Relaxed structures from a DFT study of the asymmetric 43.1° grain boundary (3 -15 5)/(13 -9 3) (Σ37) in L12 Al3Sc

They can include metastable forms and reference structures, such as a clean host or a free molecule. Learned potentials proposed many of the starting structures, and made any amorphous part.

A form of the boundary (384 Al and 128 Sc atoms), relaxed in r2SCAN:
512
Lattice="12.923 0 -0.0063 -1.2923 20.7976 0.0141 0.8933 1.2236 33.5083" pbc="T T T"
Al 0 0 0
Al 6.462 0 0
Al 10.348 8.258 0.231
Al 3.871 8.267 0.273
Al 3.227 18.666 0.261
Sc 9.694 18.676 0.268
Sc 1.928 6.14 0.523
Al 8.407 6.138 0.493
Al 1.287 16.538 0.532
Al 7.76 16.546 0.498
Al 0.001 4.011 0.747
Al 6.467 4.011 0.765
Al -0.65 14.415 0.79
Sc 5.826 14.425 0.753
Al 4.523 1.882 1.02
Sc 10.987 1.889 1.013
Al 3.875 12.293 1.03
Al 10.354 12.296 1.025
Al 8.412 10.161 1.242
Sc 1.934 10.162 1.278
Al 1.295 20.555 1.278
Al 7.754 20.564 1.271
Al -0.005 8.033 1.524
Al 6.462 8.013 1.506
Al -0.643 18.42 1.545
Sc 5.82 18.433 1.519
Al 4.518 5.897 1.777
Sc 10.988 5.891 1.771
Al 3.864 16.301 1.784
Al 10.344 16.291 1.804
Al 2.574 3.763 2.035
Al 9.047 3.773 2.04
Al 8.425 14.18 2.018
Sc 1.912 14.158 2.09
Sc 7.109 1.648 2.291
Al 0.658 1.651 2.288
Al 6.459 12.049 2.259
Al -0.01 12.03 2.361
Al 4.517 9.916 2.534
Sc 10.968 9.914 2.519
Al 3.885 20.316 2.556
Al 10.335 20.308 2.551
Al 2.587 7.797 2.804
Al 9.066 7.777 2.804
Sc 1.939 18.194 2.824
Al 8.406 18.19 2.808
Al 6.459 16.075 3.041
Al 0.643 5.66 3.071
Sc 7.105 5.662 3.06
Al -0.014 16.055 3.101
Al 5.181 3.533 3.308
Al 11.636 3.541 3.296
Al 4.53 13.941 3.266
Sc 10.978 13.928 3.381
Sc 3.238 1.393 3.573
Al 9.69 1.414 3.556
Al 2.566 11.788 3.609
Al 9.074 11.804 3.576
Sc 7.144 9.685 3.721
Al 0.006 20.046 3.833
Al 6.463 20.087 3.821
Al 0.618 9.652 3.865
Al 4.527 17.97 4.049
Al 5.152 7.537 4.057
Al 11.628 7.597 4.095
Sc 10.971 17.923 4.083
Sc 3.203 5.415 4.315
Al 9.667 5.431 4.346
Al 2.565 15.82 4.332
Al 9.043 15.825 4.396
Sc 7.123 13.709 4.485
Al 1.312 3.274 4.646
Al 7.747 3.319 4.618
Al 0.615 13.725 4.695
Sc 12.267 1.167 4.789
Al 5.199 11.595 4.801
Al 5.832 1.145 4.875
Al 11.623 11.442 4.914
Sc 3.244 9.464 5.108
Al 9.715 9.459 5.143
Al 9.063 19.809 5.126
Al 2.571 19.839 5.168
Al 7.729 7.312 5.321
Al 1.22 7.363 5.316
Sc 7.059 17.731 5.321
Al 0.603 17.632 5.432
Al 5.773 5.214 5.629
Sc 12.266 5.194 5.556
Al 5.202 15.583 5.594
Al 3.982 3.053 5.804
Al 10.334 3.095 5.832
Sc 3.286 13.498 5.782
Al 11.616 15.591 5.846
Al 9.588 13.578 5.972
Al 1.932 0.854 6.098
Sc 8.457 0.902 6.1
Al 5.958 9.256 6.084
Al 7.786 11.372 6.1
Al 1.211 11.221 6.203
Al 11.675 19.623 6.303
Al 10.267 7.149 6.494
Sc 3.265 17.431 6.509
Al 5.171 19.616 6.477
Al 3.641 7.023 6.654
Al 9.65 17.369 6.705
Al 5.967 13.278 6.964
Al 6.533 2.793 7.073
Al 12.798 2.811 7.1
Sc 8.324 5.08 7.062
Sc 12.123 13.041 7.143
Al 7.726 15.357 7.06
Al 11.092 0.633 7.357
Sc 4.525 0.74 7.551
Al 12.671 7.115 7.619
Sc 11.505 9.708 7.625
Al 7.714 19.24 7.643
Al 6.047 7.073 7.737
Al 1.67 8.943 7.717
Sc 8.296 8.896 7.685
Al 1.299 19.147 7.699
Al 1.705 5.354 7.826
Al 5.79 17.196 7.836
Al 2.391 2.765 7.891
Al 4.429 9.427 7.985
Al 1.797 13.263 7.991
Sc 0.901 15.98 8.021
Al 9.636 11.899 8.117
Al 9.217 2.604 8.236
Sc 4.565 4.557 8.249
Al 11.092 4.779 8.298
Al 4.138 12.076 8.39
Al 3.854 15.066 8.389
Al 11.753 18.166 8.475
Sc 10.234 15.032 8.747
Al 7.373 0.618 8.827
Al 6.846 11.211 8.838
Sc 0.847 0.471 8.858
Al 0.572 11.143 9.095
Al 10.32 7.336 9.216
Al 3.01 17.6 9.338
Al 9.21 17.711 9.375
Sc 3.562 7.217 9.496
Al 6.933 3.461 9.606
Al 0.35 3.362 9.659
Sc 6.278 13.926 9.682
Al -0.157 13.925 9.76
Al 9.608 9.949 9.922
Al 2.271 20.378 9.949
Sc 8.783 20.529 9.88
Al 2.905 10.041 9.983
Al 6.315 6.172 10.131
Al 3.076 2.311 10.321
Sc 12.798 6.152 10.255
Al 5.571 16.585 10.287
Al 5.672 8.949 10.447
Al 8.819 12.93 10.436
Al 12.123 16.476 10.358
Al 12.178 9.014 10.54
Sc 4.943 19.356 10.538
Sc 2.427 12.806 10.611
Al 9.477 2.353 10.669
Al 2.417 5.014 10.729
Sc 9.012 5.139 10.734
Al 11.323 19.432 10.782
Al 5.575 1.349 10.915
Al 1.771 15.588 10.876
Al 8.202 15.613 10.864
Al 4.979 11.746 11.107
Sc 11.419 11.786 11.058
Al 12.077 1.327 11.18
Al 8.222 7.915 11.205
Sc 1.024 18.326 11.416
Al 1.736 7.906 11.477
Al 7.494 18.374 11.453
Sc 4.958 4.114 11.658
Al 11.451 4.097 11.713
Al 4.328 14.538 11.707
Al 10.744 14.525 11.682
Sc 7.54 10.705 11.811
Al 0.413 21.096 11.86
Al 6.839 21.076 11.887
Al 1.059 10.716 11.974
Al 10.783 6.912 12.107
Al 4.352 6.877 12.164
Al 3.647 17.3 12.165
Sc 10.086 17.298 12.209
Sc 1.094 3.068 12.43
Al 7.54 3.104 12.413
Al 6.902 13.473 12.437
Al 0.408 13.487 12.469
Al 10.148 9.666 12.617
Al 3.007 20.041 12.646
Sc 3.69 9.656 12.674
Al 9.439 20.059 12.72
Al 6.956 5.839 12.865
Al 0.459 5.825 12.975
Sc 6.249 16.242 12.983
Al -0.213 16.252 12.998
Al 3.664 2.009 13.145
Al 9.483 12.427 13.165
Sc 10.113 2.012 13.264
Al 3.036 12.417 13.266
Al 6.288 8.615 13.368
Sc 12.706 8.605 13.43
Al 5.566 19.015 13.436
Al 12.046 19.018 13.467
Al 3.033 4.799 13.672
Al 9.492 4.812 13.665
Sc 2.375 15.195 13.716
Al 8.829 15.194 13.695
Sc 6.23 0.987 13.9
Al 12.712 0.97 13.945
Al 5.629 11.371 13.934
Al 12.055 11.388 13.942
Al 2.391 7.572 14.215
Sc 8.854 7.578 14.16
Al 1.723 17.971 14.21
Al 8.168 17.985 14.224
Al 5.612 3.752 14.437
Al 12.075 3.751 14.476
Al 4.957 14.156 14.502
Sc 11.41 14.155 14.497
Al 1.732 10.332 14.734
Al 8.194 10.338 14.666
Sc 1.088 20.739 14.701
Al 7.511 20.731 14.735
Sc 4.992 6.53 14.934
Al 11.427 6.519 14.951
Al 4.301 16.929 14.99
Al 10.756 16.931 14.99
Al 1.74 2.703 15.215
Al 8.175 2.713 15.222
Sc 7.548 13.108 15.234
Al 1.08 13.106 15.257
Al 4.332 9.294 15.475
Al 10.783 9.294 15.458
Al 3.669 19.696 15.47
Sc 10.117 19.699 15.504
Sc 1.097 5.471 15.74
Al 7.563 5.482 15.701
Al 0.438 15.874 15.764
Al 6.883 15.877 15.767
Al 4.325 1.664 15.968
Al 10.769 1.663 16.012
Sc 3.671 12.059 16.025
Al 10.126 12.067 15.987
Al 0.449 8.251 16.227
Al 6.909 8.257 16.209
Sc 6.24 18.649 16.263
Al -0.212 18.655 16.251
Al 3.685 4.43 16.465
Sc 10.131 4.435 16.492
Al 3.024 14.834 16.53
Al 9.466 14.836 16.519
Al 13.362 0.623 16.748
Sc 12.715 11.021 16.748
Al 6.9 0.623 16.754
Al 6.254 11.021 16.754
Al 3.041 7.207 16.989
Al 9.484 7.209 16.978
Sc 2.377 17.608 17.016
Al 8.823 17.613 17.043
Sc 6.268 3.394 17.245
Al 12.72 3.388 17.257
Al 5.599 13.786 17.299
Al 12.059 13.792 17.281
Al 2.381 9.976 17.521
Sc 8.836 9.984 17.483
Al 1.739 20.38 17.496
Al 8.183 20.379 17.54
Al 5.625 6.166 17.741
Al 12.07 6.169 17.744
Al 4.945 16.561 17.806
Sc 11.41 16.571 17.768
Sc 2.391 2.344 18.004
Al 8.839 2.346 18.038
Al 8.176 12.748 18.033
Al 1.725 12.749 18.05
Sc 4.96 8.935 18.273
Al 11.428 8.936 18.251
Al 4.333 19.33 18.286
Al 10.768 19.339 18.293
Al 1.752 5.112 18.518
Al 8.207 5.114 18.518
Al 1.081 15.523 18.557
Sc 7.515 15.513 18.574
Al 4.997 1.312 18.773
Sc 11.42 1.304 18.807
Al 4.314 11.705 18.842
Al 10.776 11.711 18.773
Sc 1.098 7.888 19.011
Al 7.55 7.887 19.006
Al 0.433 18.292 19.032
Al 6.895 18.291 19.071
Al 4.34 4.058 19.284
Al 10.785 4.072 19.298
Sc 3.653 14.465 19.348
Al 10.117 14.471 19.293
Al 0.452 10.655 19.566
Al 6.879 10.672 19.574
Al -0.204 21.073 19.563
Sc 6.277 21.056 19.608
Al 3.679 6.849 19.813
Sc 10.132 6.847 19.792
Al 3.016 17.231 19.843
Al 9.475 17.244 19.836
Al 0.462 3.025 20.041
Al 6.942 3.028 20.071
Sc -0.199 13.438 20.078
Al 6.22 13.428 20.14
Al 9.472 9.626 20.242
Sc 2.395 20.031 20.244
Al 3.025 9.616 20.343
Al 8.844 20.034 20.363
Sc 6.259 5.801 20.525
Al 12.721 5.791 20.51
Al 12.049 16.218 20.533
Al 5.551 16.204 20.643
Al 3.068 1.983 20.788
Sc 8.817 12.387 20.834
Al 9.501 2.002 20.862
Al 2.36 12.377 20.89
Al 12.1 8.556 21.039
Al 5.606 8.57 21.071
Al 4.968 18.939 21.095
Sc 11.414 18.975 21.078
Sc 2.422 4.745 21.299
Al 8.861 4.743 21.342
Al 8.156 15.166 21.344
Al 1.725 15.131 21.401
Al 11.448 11.327 21.534
Al 12.095 0.947 21.648
Al 5.669 0.967 21.621
Sc 4.967 11.338 21.697
Al 1.763 7.518 21.826
Al 8.18 7.505 21.801
Al 1.057 17.946 21.795
Sc 7.55 17.929 21.85
Al 10.772 14.137 22.031
Al 5.014 3.669 22.055
Sc 11.484 3.717 22.092
Al 4.286 14.128 22.303
Al 0.431 20.716 22.328
Al 7.529 10.297 22.401
Sc 1.089 10.257 22.45
Al 4.305 6.43 22.643
Al 10.737 6.455 22.632
Al 6.933 20.694 22.593
Al 1.185 2.611 22.726
Sc 3.495 16.904 22.774
Al 10.091 17.029 22.779
Al 3.03 19.69 22.839
Sc 10.081 9.236 22.897
Sc 7.565 2.687 22.97
Al 0.329 13.029 22.968
Al 3.689 9.113 23.072
Al 6.836 13.094 23.06
Al 6.937 5.458 23.221
Al 0.385 5.567 23.15
Al 9.432 19.732 23.187
Sc -0.29 15.891 23.253
Al 6.193 15.871 23.377
Al 9.603 12.002 23.525
Sc 3.725 1.514 23.628
Al 10.237 1.665 23.559
Al 2.899 12.094 23.586
Al 12.665 8.118 23.748
Sc 6.23 8.117 23.826
Al 12.157 18.681 23.849
Al 5.575 18.582 23.902
Sc 8.946 14.826 24.012
Al 3.298 4.332 24.133
Al 9.498 4.443 24.17
Al 2.188 14.707 24.292
Al 11.936 10.9 24.413
Al 5.661 10.832 24.67
Al 5.135 21.424 24.681
Sc 11.66 21.572 24.65
Sc 2.273 7.011 24.761
Al 0.755 3.877 25.033
Al 8.654 6.977 25.119
Al 8.37 9.967 25.118
Al 1.416 17.264 25.21
Sc 7.943 17.486 25.259
Al 3.29 19.439 25.271
Al 2.872 10.144 25.391
Sc 11.607 6.063 25.487
Al 10.711 8.78 25.516
Al 8.078 12.616 25.523
Al 10.117 19.278 25.617
Al 6.717 4.847 25.672
Al 10.803 16.689 25.682
Al 11.209 2.896 25.809
Sc 4.212 13.147 25.823
Al 10.838 13.1 25.791
Al 6.461 14.97 25.771
Al 4.794 2.802 25.865
Sc 1.003 12.335 25.883
Al -0.163 14.928 25.889
Sc 7.982 21.303 25.957
Al 1.416 21.41 26.151
Al 4.782 6.686 26.448
Sc 0.385 9.001 26.365
Sc 4.184 16.963 26.445
Al -0.29 19.232 26.408
Al 5.975 19.25 26.435
Al 6.541 8.765 26.544
Al 2.857 4.674 26.803
Al 8.867 15.02 26.854
Al 7.336 2.427 27.031
Sc 9.243 4.612 26.999
Al 2.241 14.894 27.014
Al 0.833 2.42 27.204
Al 11.297 10.822 27.305
Al 4.721 10.671 27.408
Al 6.549 12.787 27.424
Sc 4.051 21.141 27.408
Al 10.576 21.189 27.41
Al 2.92 8.465 27.535
Al 0.892 6.452 27.662
Sc 9.222 8.545 27.725
Al 2.174 18.948 27.676
Al 8.526 18.99 27.704
Al 7.306 6.46 27.914
Al 6.734 16.829 27.879
Sc 0.242 16.849 27.952
Al 11.904 4.411 28.076
Sc 5.448 4.312 28.187
Al 4.779 14.731 28.187
Al 11.287 14.679 28.192
Al 9.937 2.204 28.34
Al 3.445 2.234 28.382
Al 2.793 12.584 28.365
Sc 9.264 12.579 28.4
Al 0.885 10.601 28.594
Al 6.676 20.898 28.633
Al 7.309 10.448 28.707
Sc 0.241 20.876 28.719
Al 11.893 8.318 28.813
Al 4.761 18.723 28.89
Al 11.195 18.769 28.862
Sc 5.385 8.334 29.023
Al 3.465 6.218 29.112
Al 9.943 6.223 29.176
Al 2.84 16.612 29.162
Sc 9.305 16.627 29.193
Sc 1.537 4.12 29.424
Al 0.88 14.446 29.413
Al 7.981 4.073 29.459
Al 7.355 14.506 29.451
Al 11.89 12.391 29.643
Al 6.045 1.956 29.687
Al 12.501 1.997 29.674
Sc 5.364 12.358 29.787
Al 3.434 10.238 29.932
Al 9.942 10.255 29.899
Sc 9.27 20.65 29.935
Al 2.818 20.629 29.952
Sc 1.529 8.114 30.127
Al 7.977 8.102 30.242
Al 0.871 18.502 30.212
Al 7.327 18.51 30.2
Al 12.522 5.988 30.407
Sc 5.403 16.381 30.448
Al 11.865 16.383 30.437
Al 6.048 5.968 30.467
Sc 10.569 3.849 30.684
Al 4.102 3.853 30.7
Al 9.92 14.245 30.703
Al 3.441 14.266 30.704
Al 2.173 1.735 30.957
Al 8.623 1.727 30.952
Sc 1.539 12.129 30.989
Al 7.991 12.127 30.974
Al 12.518 10.013 31.147
Al 6.048 9.994 31.248
Sc 5.399 20.395 31.217
Al 11.85 20.392 31.22
Sc 10.595 7.885 31.418
Al 4.083 7.863 31.489
Al 3.46 18.27 31.468
Al 9.934 18.279 31.473
Al 8.643 5.742 31.724
Al 2.164 5.751 31.703
Al 7.989 16.146 31.731
Sc 1.519 16.152 31.737
Sc 6.687 3.609 31.989
Al 13.151 3.623 31.963
Al 6.046 14.03 32.002
Al 12.512 14.01 31.984
Al 4.754 1.479 32.237
Al 11.213 1.488 32.23
Sc 10.574 11.881 32.23
Al 4.096 11.882 32.266
Al 2.153 9.747 32.483
Al 8.633 9.75 32.478
Sc 1.521 20.153 32.495
Al 7.985 20.161 32.488
Al 13.158 7.628 32.718
Al 6.041 18.032 32.743
Sc 6.682 7.617 32.755
Al 12.507 18.032 32.761
Al 4.748 5.497 33.01
Al 11.221 5.505 32.976
Al 4.101 15.905 33.014
Sc 10.58 15.903 32.985
Sc 2.814 3.367 33.24
Al 9.28 3.377 33.247
Al 8.637 13.776 33.235
Al 2.16 13.785 33.277
Al 0.247 11.622 33.508
Sc 6.709 11.622 33.508
